Relaxed structures: P4/nmm SrTiN2(001) on Pnma CaTiO3(010)

2 cells of SrTiN2(001) on 1 of CaTiO3(010), with [1-10] along [001]; the film is strained by −0.7% and −2.2% in the plane and +1.4% along its normal. The learned potential PET-MAD placed the film on the substrate, for up to three pairs of terminations. DFT then relaxed up to 6 Å on each side of the interface, with the rest of the substrate held and the rest of the film rigid, and the same atoms of each slab alone.

The interface (10 Ca, 24 N, 30 O, 12 Sr and 22 Ti atoms), relaxed in r2SCAN+rVV10:
98
Lattice="5.3625 0 0 0 5.4441 0 0 0 53.76" pbc="T T F"
O 3.027 2.587 6.882
O 5.021 5.307 6.882
Ca 2.774 0.259 7.092
Ca 5.277 2.984 7.092
O 1.096 1.595 8.498
O 1.587 4.319 8.498
Ti 0.003 0.055 8.734
Ti 2.682 2.776 8.733
O 3.775 1.091 9.047
O 4.27 3.814 9.046
O 0.396 0.098 10.693
Ca 5.337 2.506 10.719
O 2.286 2.821 10.694
Ca 2.708 5.226 10.719
O 3.803 1.143 12.276
O 4.24 3.865 12.276
Ti 0 0 12.58
Ti 2.681 2.722 12.58
O 1.122 1.579 12.884
O 1.559 4.302 12.884
Ca 2.637 0.225 14.485
O 3.089 2.623 14.485
Ca 0.044 2.947 14.485
O 4.954 5.345 14.485
O 1.122 1.579 16.086
O 1.559 4.302 16.086
Ti 0 0 16.39
Ti 2.681 2.722 16.39
O 3.803 1.143 16.695
O 4.24 3.865 16.695
O 0.408 0.099 18.295
Ca 5.319 2.497 18.295
O 2.273 2.821 18.295
Ca 2.725 5.219 18.295
O 3.791 1.129 19.914
O 4.256 3.851 19.914
Ti 2.664 2.714 20.198
Ti 0.004 5.433 20.195
O 1.103 1.599 20.486
O 1.581 4.32 20.486
Ca 2.665 0.205 22.098
O 3.019 2.63 22.093
Ca 0.011 2.926 22.096
O 5.024 5.353 22.092
O 1.147 1.554 23.837
O 1.532 4.276 23.838
Ti 5.337 0.033 24.03
Ti 2.702 2.755 24.03
O 3.83 1.17 24.138
O 4.211 3.892 24.137
Sr 5.35 2.68 25.887
Sr 2.69 5.403 25.888
N 2.606 2.71 26.12
N 0.072 5.432 26.12
Ti 2.666 2.697 27.949
Ti 0.011 5.419 27.949
N 4.02 1.336 28.611
N 4.019 4.058 28.611
N 1.339 1.335 28.667
N 1.338 4.057 28.667
Ti 5.357 2.697 29.309
Ti 2.682 5.419 29.309
N 5.36 2.696 31.138
N 2.679 5.418 31.138
Sr 2.679 2.698 31.268
Sr 5.36 5.42 31.268
Sr 5.36 2.698 33.765
Sr 2.679 5.42 33.765
N 2.679 2.695 33.896
N 5.36 5.417 33.896
Ti 2.679 2.695 35.732
Ti 5.36 5.417 35.732
N 1.338 1.335 36.417
N 4.02 1.333 36.414
N 1.339 4.055 36.414
N 4.019 4.057 36.417
Ti 5.36 2.696 37.099
Ti 2.678 5.418 37.099
N 5.36 2.696 38.936
N 2.679 5.418 38.936
Sr 2.679 2.698 39.065
Sr 5.36 5.42 39.065
Sr 5.36 2.698 41.562
Sr 2.679 5.42 41.562
N 2.679 2.695 41.693
N 5.36 5.417 41.693
Ti 2.679 2.696 43.528
Ti 5.361 5.418 43.528
N 1.336 1.334 44.2
N 4.018 1.334 44.199
N 1.337 4.056 44.199
N 4.018 4.056 44.2
Ti -0.001 2.697 44.877
Ti 2.681 5.419 44.877
N 0.003 2.694 46.7
N 2.684 5.416 46.7
Sr 2.687 2.701 46.89
Sr 0.005 5.423 46.89

The strained slab of P4/nmm SrTiN2(001) alone (24 N, 12 Sr and 12 Ti atoms), relaxed in r2SCAN+rVV10:
48
Lattice="5.3625 0 0 0 5.4441 0 0 0 34.56" pbc="T T F"
Sr 5.36 2.695 6.847
Sr 2.679 5.418 6.847
N 2.678 2.692 6.995
N 5.359 5.415 6.995
Ti 2.678 2.693 8.816
Ti 5.359 5.415 8.816
N 1.337 1.332 9.498
N 4.019 1.332 9.498
N 1.337 4.054 9.497
N 4.019 4.054 9.497
Ti 5.359 2.693 10.179
Ti 2.678 5.415 10.179
N 5.359 2.693 12.007
N 2.678 5.415 12.007
Sr 2.678 2.695 12.137
Sr 5.359 5.417 12.137
Sr 5.359 2.695 14.634
Sr 2.678 5.417 14.634
N 2.678 2.692 14.765
N 5.359 5.414 14.765
Ti 2.678 2.692 16.601
Ti 5.359 5.414 16.601
N 1.337 1.332 17.286
N 4.019 1.331 17.283
N 1.338 4.053 17.283
N 4.018 4.054 17.286
Ti 5.359 2.693 17.968
Ti 2.677 5.416 17.968
N 5.359 2.693 19.805
N 2.678 5.415 19.805
Sr 2.678 2.695 19.934
Sr 5.359 5.417 19.934
Sr 5.359 2.695 22.431
Sr 2.678 5.417 22.431
N 2.678 2.692 22.562
N 5.359 5.414 22.562
Ti 2.678 2.693 24.397
Ti 5.36 5.415 24.397
N 1.335 1.331 25.068
N 4.017 1.331 25.067
N 1.336 4.053 25.067
N 4.017 4.053 25.068
Ti 5.361 2.694 25.746
Ti 2.68 5.416 25.746
N 0.002 2.691 27.568
N 2.683 5.413 27.568
Sr 2.686 2.698 27.759
Sr 0.004 5.42 27.759

The interface (10 Ca, 24 N, 30 O, 12 Sr and 22 Ti atoms), relaxed in r2SCAN+rVV10:
98
Lattice="5.3625 0 0 0 5.4441 0 0 0 53.76" pbc="T T F"
O 3.849 1.16 6.591
O 4.197 3.883 6.588
Ti 5.262 0.09 6.946
Ti 2.783 2.813 6.946
O 1.206 1.425 7.112
O 1.479 4.148 7.114
Ca 2.592 0.178 8.615
Ca 0.092 2.899 8.616
O 3.115 2.633 8.752
O 4.931 5.353 8.752
O 1.131 1.59 10.328
O 1.552 4.312 10.329
Ti 2.668 2.653 10.667
Ti 0.013 5.375 10.669
O 3.813 1.172 10.971
O 4.233 3.894 10.971
O 0.408 0.099 12.538
Ca 5.319 2.497 12.538
O 2.273 2.821 12.538
Ca 2.725 5.219 12.538
O 3.803 1.143 14.139
O 4.24 3.865 14.139
Ti 0 0 14.443
Ti 2.681 2.722 14.443
O 1.122 1.579 14.747
O 1.559 4.302 14.747
Ca 2.637 0.225 16.348
O 3.089 2.623 16.348
Ca 0.044 2.947 16.348
O 4.954 5.345 16.348
O 1.122 1.579 17.949
O 1.559 4.302 17.949
Ti 0 0 18.253
Ti 2.681 2.722 18.253
O 3.803 1.143 18.557
O 4.24 3.865 18.557
O 0.399 0.1 20.149
Ca 5.326 2.503 20.135
O 2.282 2.822 20.149
Ca 2.718 5.225 20.134
O 3.789 1.121 21.793
O 4.254 3.843 21.793
Ti 0.007 0.038 22.079
Ti 2.672 2.76 22.079
O 1.099 1.6 22.325
O 1.581 4.322 22.325
Ca 2.736 0.226 23.83
Ca 5.306 2.948 23.83
O 2.993 2.624 23.971
O 5.05 5.347 23.971
Sr 5.336 0.127 26.316
Sr 2.705 2.849 26.316
N 2.637 0.122 26.377
N 0.042 2.844 26.378
Ti 2.669 0.128 28.207
Ti 0.01 2.85 28.207
N 1.34 1.491 28.91
N 4.02 1.492 28.87
N 1.339 4.213 28.91
N 4.021 4.214 28.87
Ti 5.358 0.131 29.574
Ti 2.683 2.853 29.574
N 5.361 0.131 31.402
N 2.68 2.853 31.402
Sr 2.68 0.133 31.532
Sr 5.361 2.855 31.532
Sr 5.361 0.133 34.029
Sr 2.68 2.855 34.029
N 2.68 0.131 34.159
N 5.361 2.853 34.159
Ti 2.68 0.131 35.995
Ti 5.361 2.853 35.995
N 1.339 1.491 36.678
N 4.02 1.492 36.681
N 1.339 4.214 36.681
N 4.021 4.213 36.678
Ti 5.36 0.132 37.363
Ti 2.679 2.854 37.363
N 5.361 0.131 39.199
N 2.68 2.853 39.199
Sr 2.68 0.133 39.329
Sr 5.361 2.855 39.329
Sr 5.361 0.133 41.826
Sr 2.68 2.855 41.826
N 2.68 0.131 41.956
N 5.361 2.853 41.956
Ti 2.68 0.131 43.791
Ti 5.362 2.853 43.791
N 1.338 1.492 44.462
N 4.018 1.492 44.463
N 1.337 4.213 44.463
N 4.019 4.214 44.462
Ti 0 0.133 45.14
Ti 2.682 2.854 45.14
N 0.004 0.129 46.963
N 2.685 2.851 46.963
Sr 2.688 0.136 47.154
Sr 0.006 2.858 47.154
